Relaxed crystal structures

ScRhSi2 (Cmcm), relaxed in r2SCAN:
{"group": "Cmcm", "cell": {"a": 4.094, "b": 9.541, "c": 6.174}, "sites": [["Sc", "4c", 0, 0.0772, 0.25], ["Rh", "4c", 0, 0.7919, 0.25], ["Si", "8f", 0, 0.3748, 0.0512]]}

ScCoSi2 (Pnma), relaxed in PBE:
{"group": "Pnma", "cell": {"a": 6.108, "b": 3.952, "c": 9.318}, "sites": [["Sc", "4c", 0.2354, 0.25, 0.3245], ["Co", "4c", 0.5799, 0.25, 0.9016], ["Si", "4c", 0.2486, 0.25, 0.0327], ["Si", "4c", 0.9493, 0.25, 0.8405]]}
